Relaxed point defects in In2TeSe2 (Cc)

Each is one defect in a periodic cell, named by the atoms that it adds and removes. Nearby atoms may have rearranged, and its site needn't be the most stable one. Unless it was free, the lattice is the bulk crystal's, which may come from another functional.

One Se vacancy (In20Se19Te10, charge +2), loosely relaxed in r2SCAN:
49
Lattice="-9.798 0 6.7342 -8.6585 6.3953 -6.864 -8.6585 -6.3953 -6.864" pbc="T T T"
In -18.411 -0.98 -10.399
Se -12.551 0.961 -9.616
Se -19.86 1.078 -9.603
Se -12.342 -3.323 -9.549
Te -15.955 -0.81 -9.208
In -12.361 0.887 -6.98
In -19.515 1.031 -6.994
In -12.405 -3.29 -6.885
In -8.651 -5.369 -6.843
In -16.117 3.128 -6.794
In -9.025 3.193 -6.833
Se -13.468 3.257 -6.423
Se -21.041 -0.985 -6.197
Se -9.864 -3.131 -6.102
Se -17.244 -3.032 -6.138
Se -13.807 -1.166 -6.122
Se -10.247 5.438 -6.129
Te -9.956 0.892 -5.718
Te -17.192 0.937 -5.613
Te -24.696 1.009 -5.639
In -13.256 3.099 -3.844
In -20.941 3.053 -3.657
In -20.845 -1.118 -3.561
In -17.312 -3.191 -3.491
In -9.872 -3.113 -3.45
In -13.442 -1.051 -3.473
In -17.111 5.152 -3.396
In -6.253 3.226 -3.295
Se -14.86 1.141 -3.055
Se -14.717 -3.346 -2.937
Se -10.831 3.124 -2.796
Se -18.439 2.982 -2.698
Se -7.296 -3.176 -2.564
Se -7.639 1.048 -2.604
In -5.947 -0.925 -2.539
Te -18.426 -1.032 -2.276
Te -11.011 -0.938 -2.268
Te -14.535 5.054 -2.269
In -14.597 2.473 -0.729
In -14.533 -3.898 -0.415
In -11.067 3.254 -0.151
In -7.486 1.096 0.086
Se -12.216 -3.182 0.553
Te -12.642 1.208 0.715
Te -4.889 0.718 0.802
Se -16.38 3.507 0.834
Se -8.803 -1.083 0.859
Te -13.099 -0.828 3.919
Se -9.816 0.931 4.121

One Se vacancy (In20Se19Te10, charge -2), loosely relaxed in r2SCAN:
49
Lattice="-9.798 0 6.7342 -8.6585 6.3953 -6.864 -8.6585 -6.3953 -6.864" pbc="T T T"
In -18.254 -1.155 -10.383
Se -19.812 0.922 -9.661
Se -12.211 -3.257 -9.497
Se -12.511 1.044 -9.524
Te -15.823 -1.212 -9.214
In -19.663 1.086 -7.007
In -12.335 -3.142 -6.916
In -12.24 1.137 -6.886
In -16.075 3.189 -6.909
Se -17.304 -3.167 -6.155
Se -9.662 5.091 -6.181
Se -9.779 -3.202 -6.113
Se -21.085 -0.974 -6.142
Se -13.663 -0.983 -6.119
Se -13.538 3.337 -6.127
Te -17.197 0.934 -5.872
Te -24.51 1.064 -5.887
Te -9.809 1.001 -5.716
In -6.086 3.033 -3.907
In -21.036 3.239 -3.622
In -17.291 -3.203 -3.517
In -9.869 -3.249 -3.484
In -20.831 -1.053 -3.488
In -13.491 -0.997 -3.463
In -13.612 3.13 -3.48
In -6.173 -1.05 -3.42
Se -18.501 3.096 -2.974
Se -14.739 -3.255 -2.751
Se -14.967 1.025 -2.78
Se -7.337 -3.34 -2.679
Se -11.05 3.141 -2.731
Se -7.615 0.976 -2.641
Te -18.328 -0.935 -2.41
Te -10.995 -1.035 -2.348
Te -3.686 -0.989 -2.275
Te -14.777 5.264 -2.175
In -18.012 2.858 -0.352
In -18.344 -5.427 -0.137
In -14.851 -3.016 -0.118
In -7.289 1.071 -0.086
In -11.193 3.204 -0.098
In -15.365 1.772 0.066
Se -12.277 -3.078 0.601
Se -8.727 -1.019 0.744
Se -16.172 -0.895 0.702
Te -12.694 1.118 0.757
Te -4.822 1.03 1.087
In -8.513 -1.097 3.365
Se -9.965 1.005 4.086

One Se vacancy (In20Se19Te10, charge +1, atomic moments summing to 0.6 μB), loosely relaxed in r2SCAN:
49
Lattice="-9.798 0 6.7342 -8.6585 6.3953 -6.864 -8.6585 -6.3953 -6.864" pbc="T T T"
In -18.455 -0.996 -10.433
Se -19.941 1.023 -9.612
Se -12.51 0.995 -9.619
Se -12.376 -3.286 -9.538
Te -15.956 -0.713 -9.34
In -12.372 0.896 -6.983
In -19.545 0.983 -7.01
In -8.672 -5.393 -6.851
In -12.421 -3.275 -6.888
In -16.209 3.125 -6.901
In -9.015 3.182 -6.866
Se -13.542 3.229 -6.423
Se -21.08 -1.001 -6.163
Se -10.286 5.413 -6.176
Se -9.899 -3.177 -6.094
Se -17.283 -3.001 -6.133
Se -13.833 -1.152 -6.145
Te -9.972 0.909 -5.705
Te -17.221 0.941 -5.63
Te -24.728 1.01 -5.606
In -13.25 3.073 -3.849
In -20.885 3.094 -3.665
In -17.272 -3.163 -3.476
In -20.83 -1.107 -3.531
In -13.415 -1.042 -3.496
In -9.833 -3.218 -3.432
In -17.11 5.148 -3.43
In -6.313 3.231 -3.273
Se -14.684 -3.326 -2.957
Se -14.859 1.124 -3.045
Se -10.832 3.111 -2.772
Se -18.371 2.941 -2.714
Se -7.333 -3.17 -2.603
Se -7.512 1.014 -2.613
Te -10.957 -0.958 -2.366
Te -14.534 5.053 -2.298
Te -18.415 -1.028 -2.238
In -5.637 -0.916 -1.872
In -14.603 2.487 -0.726
In -14.55 -3.908 -0.413
In -11.112 3.239 -0.131
In -7.574 1.128 0.018
Se -12.206 -3.213 0.526
Se -8.854 -1.068 0.845
Te -4.951 0.747 0.811
Te -12.687 1.195 0.753
Se -16.391 3.517 0.833
Te -12.917 -0.747 3.754
Se -9.762 0.96 4.114

One Se vacancy (In20Se19Te10, charge -1, atomic moments summing to 0.6 μB), relaxed in r2SCAN:
49
Lattice="-9.798 0 6.7342 -8.6585 6.3953 -6.864 -8.6585 -6.3953 -6.864" pbc="T T T"
In -18.329 -1.159 -10.39
Se -19.847 0.933 -9.664
Se -12.202 -3.269 -9.507
Se -12.509 1.047 -9.515
Te -15.846 -1.153 -9.279
In -19.667 1.095 -7.011
In -12.353 -3.136 -6.905
In -12.237 1.131 -6.876
In -16.062 3.193 -6.916
Se -17.315 -3.171 -6.167
Se -21.092 -0.963 -6.151
Se -9.71 5.113 -6.185
Se -9.797 -3.196 -6.119
Se -13.681 -0.973 -6.114
Se -13.526 3.335 -6.122
Te -17.176 0.905 -5.936
Te -24.513 1.046 -5.885
Te -9.78 0.971 -5.736
In -6.064 3.061 -3.772
In -20.989 3.227 -3.593
In -17.292 -3.203 -3.52
In -9.888 -3.245 -3.486
In -6.133 -1.079 -3.455
In -20.83 -1.033 -3.505
In -13.515 -1.011 -3.452
In -13.612 3.148 -3.48
Se -18.449 3.083 -2.903
Se -14.736 -3.269 -2.756
Se -14.997 1.038 -2.793
Se -7.349 -3.322 -2.69
Se -7.554 0.999 -2.697
Se -11.05 3.102 -2.723
Te -18.35 -0.959 -2.382
Te -11.002 -1.003 -2.373
Te -3.668 -0.999 -2.271
Te -14.778 5.254 -2.145
In -18.038 2.92 -0.258
In -18.343 -5.41 -0.147
In -14.82 -3.052 -0.118
In -7.285 1.079 -0.096
In -11.208 3.209 -0.087
In -15.344 1.681 -0.045
Se -12.246 -3.069 0.621
Se -8.718 -1.017 0.728
Se -16.168 -0.93 0.67
Te -12.732 1.16 0.861
Te -4.821 1.02 1.072
In -8.495 -1.092 3.359
Se -9.961 1.001 4.075

One Te vacancy (In20Se20Te9, charge -2), relaxed in r2SCAN:
49
Lattice="-9.798 0 6.7342 -8.6585 6.3953 -6.864 -8.6585 -6.3953 -6.864" pbc="T T T"
In -18.5 -1.077 -10.405
Se -19.88 1.043 -9.574
Se -12.494 1.07 -9.579
Se -12.347 -3.21 -9.531
Te -16.028 -0.926 -9.242
In -16.04 3.178 -7.003
In -12.335 -3.107 -6.873
In -19.604 1.121 -6.932
In -12.264 1.076 -6.929
In -8.748 3.214 -6.821
Se -17.251 -3.143 -6.21
Se -21.099 -0.977 -6.223
Se -13.758 -0.97 -6.167
Se -13.507 3.294 -6.164
Se -9.838 -3.104 -6.134
Se -10.145 5.28 -6.114
Te -17.102 0.948 -5.857
Te -9.765 0.853 -5.891
In -17.282 -3.289 -3.554
In -20.861 -1.032 -3.58
In -20.89 3.221 -3.63
In -9.978 -3.126 -3.548
In -13.589 -1.089 -3.495
In -6.084 -1.012 -3.544
In -13.619 3.199 -3.509
In -6.22 3.255 -3.473
Se -7.397 -3.218 -2.793
Se -14.801 -3.249 -2.739
Se -14.981 1.069 -2.735
Se -7.544 1.066 -2.726
Se -18.385 3.134 -2.747
Se -11.084 3.094 -2.723
Te -18.365 -0.995 -2.514
Te -14.695 5.505 -2.511
Te -11.119 -0.958 -2.324
Te -3.638 -1.005 -2.324
In -14.769 1.065 -0.082
In -7.287 1.069 -0.09
In -11.145 3.192 -0.084
In -17.863 -5.43 0.135
In -14.977 -3.724 0.125
Se -16.154 -1.021 0.616
Se -8.718 -1.047 0.635
Se -15.972 3.365 0.623
Se -12.117 -3.081 0.656
Te -4.789 1 0.98
Te -12.304 1.025 1.089
In -8.563 -1.015 3.305
Se -9.964 1.012 4.11

One Te vacancy (In20Se20Te9, charge -1, atomic moments summing to 0.7 μB), relaxed in r2SCAN:
49
Lattice="-9.798 0 6.7342 -8.6585 6.3953 -6.864 -8.6585 -6.3953 -6.864" pbc="T T T"
In -18.439 -1.043 -10.374
Se -19.893 1.04 -9.605
Se -12.523 1.021 -9.559
Se -12.324 -3.256 -9.544
Te -15.99 -0.951 -9.171
In -19.69 1.091 -6.959
In -16.052 3.18 -6.988
In -12.325 -3.167 -6.892
In -12.271 1.051 -6.919
In -8.695 3.256 -6.875
Se -17.238 -3.125 -6.221
Se -21.115 -1.034 -6.217
Se -13.517 3.269 -6.152
Se -9.809 -3.072 -6.127
Se -13.719 -1.019 -6.129
Se -9.849 5.482 -6.126
Te -17.202 0.991 -5.833
Te -9.777 0.971 -5.837
In -17.291 -3.242 -3.587
In -20.858 -1.058 -3.573
In -20.979 3.201 -3.601
In -9.944 -3.14 -3.521
In -13.535 -1.104 -3.466
In -6.084 -1.02 -3.484
In -13.605 3.176 -3.503
In -6.205 3.246 -3.471
Se -14.794 -3.293 -2.756
Se -7.37 -3.248 -2.777
Se -18.43 3.132 -2.798
Se -11.054 3.122 -2.76
Se -14.958 1.032 -2.73
Se -7.549 1.06 -2.724
Te -18.371 -0.983 -2.473
Te -14.703 5.474 -2.494
Te -11.08 -0.983 -2.284
Te -3.631 -0.994 -2.28
In -14.723 1.044 -0.08
In -7.286 1.074 -0.09
In -11.127 3.18 -0.113
In -17.859 -5.203 -0.028
In -15.186 -3.588 -0.02
Se -8.73 -1.038 0.636
Se -15.926 3.333 0.617
Se -12.459 -3.241 0.655
Se -16.164 -1.024 0.653
Te -12.24 0.975 1.046
Te -4.797 0.971 1.011
In -8.555 -1.036 3.294
Se -9.939 1.03 4.129

One In vacancy (In19Se20Te10, charge -3), relaxed in r2SCAN:
49
Lattice="-9.798 0 6.7342 -8.6585 6.3953 -6.864 -8.6585 -6.3953 -6.864" pbc="T T T"
In -18.463 -1.063 -10.477
Se -19.886 1.035 -9.592
Se -12.593 1.034 -9.579
Se -12.364 -3.24 -9.485
Te -16.053 -1.019 -9.168
In -19.645 1.08 -6.973
In -16.046 3.174 -6.984
In -12.233 1.059 -6.925
In -12.267 -3.125 -6.808
In -8.791 3.288 -6.797
Se -21.092 -1.033 -6.254
Se -9.805 -3.17 -6.151
Se -17.173 -3.145 -6.177
Se -13.521 3.261 -6.156
Se -13.74 -0.988 -6.134
Se -9.92 5.463 -6.148
Te -24.494 0.885 -5.97
Te -9.731 0.883 -5.873
Te -17.166 0.969 -5.82
In -9.962 -3.147 -3.614
In -20.934 -1.057 -3.602
In -20.963 3.173 -3.592
In -17.345 -3.352 -3.497
In -6.104 -1.111 -3.51
In -13.519 -1.022 -3.5
In -13.637 3.301 -3.494
In -6.228 3.198 -3.447
Se -7.398 -3.297 -2.765
Se -14.764 -3.219 -2.758
Se -7.541 0.987 -2.707
Se -14.952 1.076 -2.744
Se -18.447 3.132 -2.737
Se -11.078 3.123 -2.741
Te -18.409 -0.985 -2.569
Te -11.071 -0.993 -2.309
Te -3.651 -1.003 -2.322
Te -14.801 5.428 -2.232
In -14.744 -3.334 -0.084
In -7.273 1.042 -0.06
In -14.669 1.061 -0.108
In -11.055 3.197 -0.1
Se -12.135 -3.059 0.646
Se -16.077 -1.066 0.592
Se -8.677 -1.059 0.706
Se -15.979 3.23 0.664
Te -4.779 0.971 1.003
Te -12.232 1.04 1.119
In -8.599 -0.974 3.404
Se -10.017 1.011 4.114

One In vacancy (In19Se20Te10, charge -2, atomic moments summing to 0.6 μB), relaxed in r2SCAN:
49
Lattice="-9.798 0 6.7342 -8.6585 6.3953 -6.864 -8.6585 -6.3953 -6.864" pbc="T T T"
In -18.454 -1.05 -10.446
Se -19.881 1.038 -9.559
Se -12.538 1.03 -9.554
Se -12.339 -3.236 -9.454
Te -16.003 -0.967 -9.224
In -16.038 3.161 -6.969
In -19.625 1.031 -6.946
In -12.267 1.085 -6.891
In -12.273 -3.123 -6.78
In -8.795 3.298 -6.778
Te -24.605 0.674 -6.481
Se -17.18 -3.129 -6.223
Se -21.063 -1.073 -6.198
Se -9.814 -3.147 -6.102
Se -13.753 -0.972 -6.131
Se -13.521 3.299 -6.097
Se -9.917 5.474 -6.119
Te -9.749 0.884 -5.893
Te -17.157 0.973 -5.78
In -9.991 -3.114 -3.568
In -17.315 -3.315 -3.542
In -20.867 -1.074 -3.543
In -6.09 -1.11 -3.476
In -13.495 -0.96 -3.506
In -20.949 3.188 -3.542
In -6.193 3.216 -3.447
In -13.624 3.295 -3.414
Se -7.409 -3.284 -2.757
Se -14.724 -3.193 -2.825
Se -7.534 1.003 -2.744
Se -14.974 1.103 -2.715
Se -11.08 3.128 -2.703
Se -18.423 3.162 -2.73
Te -18.342 -0.968 -2.537
Te -14.792 5.6 -2.358
Te -3.645 -1.003 -2.265
Te -11.082 -0.967 -2.243
In -14.753 -3.357 -0.173
In -14.67 0.978 -0.082
In -7.281 1.052 -0.095
In -11.071 3.129 -0.056
Se -16.099 -1.173 0.616
Se -12.217 -3.152 0.681
Se -8.678 -1.059 0.678
Se -15.979 3.168 0.657
Te -4.797 0.968 0.999
Te -12.257 0.989 1.186
In -8.665 -0.933 3.367
Se -10.048 1.074 4.048

One interstitial Se atom (In20Se21Te10, charge -2), relaxed in r2SCAN:
51
Lattice="-9.798 0 6.7342 -8.6585 6.3953 -6.864 -8.6585 -6.3953 -6.864" pbc="T T T"
In -18.472 -1.151 -10.414
Se -12.196 -3.306 -9.488
Se -12.591 0.948 -9.503
Se -19.818 0.993 -9.545
Te -15.952 -1.071 -9.361
In -9.097 3.571 -7.086
In -12.335 -3.169 -6.869
In -19.651 1 -6.924
In -12.185 1.049 -6.884
In -8.589 -5.439 -6.8
In -16.103 3.254 -6.754
Se -17.196 -3.009 -6.223
Se -21.191 -1.059 -6.236
Se -9.801 -3.082 -6.083
Se -13.682 -0.989 -6.134
Se -13.505 3.201 -6.116
Se -10.563 5.577 -6.016
Te -9.67 1.184 -5.851
Te -17.199 0.97 -5.73
Te -24.668 1.375 -5.39
In -21.174 3.121 -3.727
In -17.332 -3.056 -3.574
In -20.878 -1.072 -3.585
In -9.895 -3.21 -3.463
In -13.462 -1.06 -3.5
In -6.204 -1.13 -3.472
In -13.513 3.097 -3.469
In -6.075 3.024 -3.406
Se -18.699 3.114 -2.952
Te -14.378 5.603 -2.987
Se -14.793 -3.252 -2.807
Se -10.978 3.013 -2.693
Se -14.857 0.995 -2.599
Se -7.591 0.971 -2.614
Se -7.412 -3.273 -2.517
Te -3.696 -1.002 -2.433
Te -18.412 -0.831 -2.432
Te -11.012 -1.005 -2.316
Se -16.942 5.19 -0.563
In -14.875 -3.25 -0.17
In -11.094 3.201 -0.062
In -7.392 1.061 0.017
In -14.403 0.831 0.069
Se -12.309 -3.163 0.534
Se -16.133 -1.062 0.608
Se -15.731 2.826 0.821
Se -8.778 -1.01 0.874
Te -11.879 0.837 1.037
Te -4.897 1.054 1.103
In -8.54 -1.011 3.626
Se -9.97 1.235 4.094

One interstitial Se atom (In20Se21Te10, charge -1, atomic moments summing to 0.6 μB), loosely relaxed in r2SCAN:
51
Lattice="-9.798 0 6.7342 -8.6585 6.3953 -6.864 -8.6585 -6.3953 -6.864" pbc="T T T"
In -18.523 -1.117 -10.374
Se -12.276 -3.27 -9.558
Se -19.857 1.031 -9.56
Se -12.521 0.996 -9.493
Te -16.011 -1.062 -9.275
In -8.855 -5.393 -6.92
In -12.406 -3.145 -6.927
In -19.652 1.011 -6.932
In -12.135 1.042 -6.866
In -16.064 3.213 -6.789
Se -21.17 -1.068 -6.256
Se -17.206 -3.069 -6.195
Se -9.858 -3.044 -6.142
Se -13.689 -0.977 -6.115
Se -13.479 3.189 -6.143
Se -10.456 5.42 -6.047
Te -9.613 1.158 -5.861
Te -17.2 0.958 -5.749
Te -24.903 1.271 -5.289
In -20.876 -1.055 -3.612
In -20.984 3.155 -3.563
In -9.906 -3.182 -3.502
In -17.346 -3.107 -3.541
In -13.498 -1.143 -3.471
In -13.521 3.028 -3.504
In -6.156 3.09 -3.451
In -6.127 -1.076 -3.418
Te -14.362 5.551 -3.043
Se -18.461 3.188 -2.808
Se -14.832 -3.343 -2.709
Se -14.929 0.946 -2.677
Se -10.986 3.01 -2.706
Se -7.391 -3.242 -2.582
Se -7.576 0.994 -2.635
Te -3.628 -0.977 -2.356
Te -18.421 -0.863 -2.431
Te -11.054 -1.038 -2.278
Se -16.715 5.647 -0.548
In -18.442 3.567 -0.167
In -11.102 3.166 -0.072
In -14.909 -3.357 -0.047
In -14.547 0.805 -0.026
In -7.347 1.048 0.002
Se -12.347 -3.221 0.667
Se -16.156 -1.135 0.678
Se -15.797 2.915 0.722
Se -8.755 -1.027 0.792
Te -12.028 0.821 0.973
Te -4.848 1.04 1.086
In -8.513 -0.919 3.524
Se -10.129 1.205 3.963

One interstitial Te atom (In20Se20Te11, charge -2), loosely relaxed in r2SCAN:
51
Lattice="-9.798 0 6.7342 -8.6585 6.3953 -6.864 -8.6585 -6.3953 -6.864" pbc="T T T"
In -18.506 -1.071 -10.276
Se -12.29 -3.211 -9.613
Se -19.945 1.025 -9.49
Se -12.561 1.029 -9.399
Te -15.946 -0.968 -9.325
In -12.266 -3.146 -6.983
In -16.014 3.72 -7.024
In -19.565 1.187 -6.861
In -12.162 0.975 -6.773
In -8.67 -5.353 -6.709
In -8.773 3.122 -6.681
Se -13.712 -1.068 -6.166
Se -21.231 -0.762 -6.167
Se -9.751 -3.022 -6.06
Se -17.402 -2.254 -6.117
Te -16.962 1.206 -6.096
Se -13.367 3.166 -6.12
Se -10.126 5.308 -6.042
Te -24.602 0.898 -5.821
Te -13.101 -5.296 -5.636
Te -9.765 0.875 -5.501
In -6.199 -1.141 -3.732
In -17.433 -3.229 -3.646
In -20.865 -0.955 -3.569
In -6.162 3.182 -3.555
In -9.984 -3.194 -3.452
In -13.573 -1.129 -3.515
In -13.569 3.136 -3.545
In -21.04 3.169 -3.491
Se -14.86 -3.336 -2.855
Se -7.437 -3.28 -2.824
Se -15.014 1.008 -2.849
Se -7.339 1.005 -2.752
Se -18.562 2.974 -2.57
Se -11.068 3.138 -2.607
Te -14.722 5.425 -2.579
Te -3.747 -0.932 -2.487
Te -18.507 -1.053 -2.257
Te -11.14 -1.007 -2.269
In -6.405 -0.004 -0.349
In -14.856 -3.346 -0.215
In -14.776 1.099 -0.215
In -11.165 3.475 0.012
Se -16.144 -1.089 0.401
Se -15.981 3.336 0.535
Se -12.378 -3.11 0.714
Te -8.794 1.15 0.806
Te -12.35 1.169 0.969
Se -9.477 -1.433 1.113
In -8.687 -1.175 3.549
Se -10.05 0.993 4.302

One interstitial Te atom (In20Se20Te11, charge -1, atomic moments summing to 0.6 μB), loosely relaxed in r2SCAN:
51
Lattice="-9.798 0 6.7342 -8.6585 6.3953 -6.864 -8.6585 -6.3953 -6.864" pbc="T T T"
In -18.491 -1.033 -10.27
Se -12.282 -3.176 -9.557
Se -19.903 1.094 -9.486
Se -12.591 1.137 -9.437
Te -15.966 -1.075 -9.225
In -15.982 2.866 -7.01
In -12.264 -3.09 -6.928
In -8.678 -5.275 -6.756
In -19.652 1.138 -6.842
In -12.188 1.091 -6.823
In -8.743 3.261 -6.802
Se -13.522 3.282 -6.159
Se -9.73 -2.951 -6.057
Se -13.687 -0.972 -6.145
Se -21.299 -0.831 -6.142
Se -17.416 -2.83 -6.017
Te -17.134 0.556 -5.985
Se -10.124 5.405 -6.034
Te -24.616 0.896 -5.876
Te -13.203 -5.17 -5.514
Te -9.816 1.104 -5.508
In -6.154 -1.117 -3.657
In -6.141 3.19 -3.612
In -13.5 -1.057 -3.501
In -20.938 -0.914 -3.53
In -20.963 3.228 -3.497
In -13.637 3.227 -3.51
In -9.911 -3.145 -3.432
In -17.469 -3.022 -3.393
Se -7.343 -3.349 -2.805
Se -14.87 -3.22 -2.782
Se -14.985 1.047 -2.822
Se -7.348 1.029 -2.791
Se -18.47 3.246 -2.68
Se -11.137 3.195 -2.589
Te -14.737 5.539 -2.584
Te -3.703 -0.897 -2.433
Te -11.043 -0.914 -2.314
Te -18.544 -0.768 -2.261
In -6.312 0.033 -0.401
In -14.794 1.078 -0.186
In -14.86 -3.288 -0.145
In -11.288 3.401 0.048
Se -16.202 -1.078 0.477
Se -15.942 3.361 0.491
Se -12.364 -3.093 0.71
Te -8.855 0.758 0.665
Se -9.169 -2.038 0.815
Te -12.41 1.11 1.095
In -8.583 -0.898 3.171
Se -10.045 1.133 4.235

One interstitial In atom (In21Se20Te10, charge +3), loosely relaxed in r2SCAN:
51
Lattice="-9.798 0 6.7342 -8.6585 6.3953 -6.864 -8.6585 -6.3953 -6.864" pbc="T T T"
In -18.449 -1.047 -10.301
Se -19.93 1.051 -9.617
Se -12.285 -3.287 -9.489
Se -12.522 1.036 -9.533
Te -15.961 -0.875 -9.2
In -23.462 -1.074 -6.983
In -19.607 1.169 -7.016
In -8.737 -5.335 -6.883
In -12.294 1.023 -6.887
In -16.057 3.172 -6.946
In -8.863 3.203 -6.921
In -12.376 -3.161 -6.841
Se -17.193 -3.118 -6.198
Se -13.502 3.282 -6.188
Se -9.811 -3.066 -6.12
Se -20.942 -1.063 -6.12
Se -13.794 -1.042 -6.143
Se -10.113 5.372 -6.084
Te -17.19 0.971 -5.794
Te -9.823 0.951 -5.739
Te -24.684 1.07 -5.692
In -17.265 -3.165 -3.55
In -13.499 3.045 -3.574
In -20.966 3.205 -3.572
In -9.911 -3.154 -3.473
In -13.49 -1.085 -3.516
In -20.854 -1.054 -3.386
In -6.088 -1.02 -3.438
In -6.179 3.237 -3.287
Se -14.723 -3.331 -2.781
Se -18.389 3.082 -2.801
Te -14.592 5.557 -2.838
Se -7.361 -3.238 -2.73
Se -14.969 1.03 -2.744
Se -7.574 1.071 -2.739
Se -11.005 3.086 -2.738
Te -18.331 -0.93 -2.409
Te -11.023 -0.914 -2.385
Te -3.603 -0.964 -2.311
In -14.77 -3.149 -0.163
In -14.591 0.914 -0.145
In -7.315 1.053 -0.091
In -11.039 3.002 -0.115
Se -12.263 -3.096 0.645
Se -16.169 -1.056 0.638
Se -8.784 -1.044 0.618
Se -16.038 3.128 0.702
Te -4.788 0.89 0.91
Te -12.25 0.959 1.204
In -8.646 -1.078 3.237
Se -9.945 1.045 4.091

One interstitial In atom (In21Se20Te10, charge +1), loosely relaxed in r2SCAN:
51
Lattice="-9.798 0 6.7342 -8.6585 6.3953 -6.864 -8.6585 -6.3953 -6.864" pbc="T T T"
In -18.517 -1.117 -10.36
Se -19.919 0.974 -9.484
Se -12.604 0.998 -9.491
Se -12.218 -3.3 -9.399
Te -15.98 -1.036 -9.325
In -19.629 0.974 -6.862
In -12.196 1.124 -6.852
In -16.053 3.141 -6.872
In -8.869 -5.217 -6.752
In -12.403 -3.089 -6.788
Se -17.192 -3.041 -6.165
Se -21.136 -1.093 -6.12
Se -13.737 -0.926 -6.108
Se -13.523 3.296 -6.065
Se -9.873 -2.92 -5.981
Te -9.636 1.294 -5.955
Se -10.486 5.616 -6.042
Te -17.152 0.924 -5.735
Te -24.79 0.984 -5.643
In -21.144 3.177 -3.623
In -17.33 -3.138 -3.517
In -13.518 -1.107 -3.477
In -20.874 -1.047 -3.467
In -6.203 -1.089 -3.411
In -13.585 3.023 -3.444
In -9.98 -3.211 -3.349
In -6.082 3.058 -3.285
Se -18.598 3.117 -2.967
Se -14.786 -3.36 -2.798
Se -7.414 -3.312 -2.652
Se -7.647 1.009 -2.667
Se -11.068 3.059 -2.67
Te -14.744 5.463 -2.662
Se -14.938 0.953 -2.559
Te -11.083 -0.964 -2.291
Te -3.71 -0.979 -2.323
Te -18.401 -0.933 -2.323
In -18.702 3.709 -0.366
In -16.205 4.973 -0.313
In -14.839 -3.367 -0.175
In -7.358 1.099 -0.054
In -14.321 0.687 0.022
In -11.071 3.168 -0.021
Se -12.339 -3.235 0.623
Se -8.765 -1.052 0.581
Se -16.069 -1.191 0.657
Se -15.788 2.638 0.905
Te -4.878 1.025 1.046
Te -11.899 0.868 1.179
In -8.737 -1.071 3.19
Se -9.973 1.064 4.187

One interstitial In atom (In21Se20Te10, charge +2, atomic moments summing to 0.6 μB), loosely relaxed in r2SCAN:
51
Lattice="-9.798 0 6.7342 -8.6585 6.3953 -6.864 -8.6585 -6.3953 -6.864" pbc="T T T"
In -18.504 -1.063 -10.275
Se -19.973 1.034 -9.571
Se -12.336 -3.299 -9.515
Se -12.568 0.999 -9.511
Te -16.012 -0.915 -9.176
In -23.578 -1.06 -6.977
In -19.636 1.141 -6.964
In -12.441 -3.166 -6.866
In -12.368 0.98 -6.859
In -16.113 3.168 -6.889
In -8.921 3.15 -6.856
In -8.783 -5.333 -6.829
Se -13.545 3.245 -6.157
Se -17.207 -3.134 -6.14
Se -9.89 -3.072 -6.094
Se -20.953 -1.068 -6.112
Se -13.875 -1.076 -6.108
Se -10.156 5.352 -6.051
Te -9.917 0.921 -5.673
Te -17.231 0.969 -5.722
Te -24.794 1.176 -5.598
In -17.323 -3.204 -3.497
In -13.551 -1.113 -3.483
In -13.553 3.033 -3.54
In -21.023 3.173 -3.54
In -9.968 -3.176 -3.45
In -20.888 -1.073 -3.406
In -6.152 -1.049 -3.393
In -6.248 3.19 -3.285
Te -14.633 5.548 -2.949
Se -14.782 -3.35 -2.723
Se -7.426 -3.261 -2.673
Se -15 1.005 -2.699
Se -7.633 1.031 -2.665
Se -18.465 3.053 -2.74
Se -11.051 3.076 -2.697
Te -18.388 -0.97 -2.354
Te -11.089 -0.954 -2.337
Te -3.656 -0.994 -2.286
In -14.844 -3.154 -0.102
In -14.653 0.909 -0.075
In -11.058 3.034 -0.071
In -7.356 1.015 -0.023
Se -12.32 -3.127 0.678
Se -16.224 -1.063 0.691
Se -8.86 -1.058 0.667
Se -16.132 3.034 0.753
Te -4.797 0.882 0.91
Te -12.248 0.936 1.179
In -8.694 -1.114 3.285
Se -10.005 1.016 4.144

Se in place of one In atom (In19Se21Te10, charge +3), loosely relaxed in r2SCAN:
50
Lattice="-9.798 0 6.7342 -8.6585 6.3953 -6.864 -8.6585 -6.3953 -6.864" pbc="T T T"
In -18.572 -1.014 -10.52
Te -15.764 -0.62 -10.253
Se -12.248 -3.253 -9.52
Se -19.779 1.126 -9.443
Se -12.464 1.069 -9.403
In -8.906 -5.549 -6.999
In -12.329 -3.131 -6.879
In -19.712 1.047 -6.81
In -12.282 1.121 -6.753
In -16.087 3.339 -6.788
Se -8.828 3.566 -6.762
Te -24.657 0.078 -6.438
Se -10.599 5.314 -6.252
Se -17.168 -2.987 -6.157
Se -13.788 -1.004 -6.226
Se -9.721 -3.203 -6.136
Se -21.086 -1.065 -6.069
Se -13.583 3.318 -5.937
Te -9.802 1.285 -5.515
Te -17.414 1.39 -5.222
In -6.015 3.143 -3.736
In -13.471 -1.097 -3.593
In -9.793 -3.161 -3.479
In -17.212 -3.133 -3.506
In -20.949 3.184 -3.526
In -6.078 -1.083 -3.375
In -20.803 -1.025 -3.431
In -13.606 3.193 -3.259
Te -10.773 -0.603 -3.061
Se -18.305 2.941 -2.983
Se -14.671 -3.33 -2.72
Se -7.422 1.14 -2.682
Se -7.305 -3.294 -2.552
Se -14.844 0.938 -2.645
Se -11.051 3.256 -2.557
Te -14.787 5.675 -2.542
Te -3.525 -0.89 -2.411
Te -18.323 -0.936 -2.289
In -14.942 -3.562 -0.049
In -14.566 0.634 -0.015
In -7.242 1.186 -0.037
In -11.091 3.128 0.078
Se -15.917 2.77 0.453
Se -8.807 -0.88 0.581
Se -12.44 -3.219 0.69
Se -16.2 -1.366 0.737
Te -12.108 0.824 1.134
Te -4.752 1.008 1.094
In -8.655 -1.034 3.2
Se -10.025 1.08 3.977
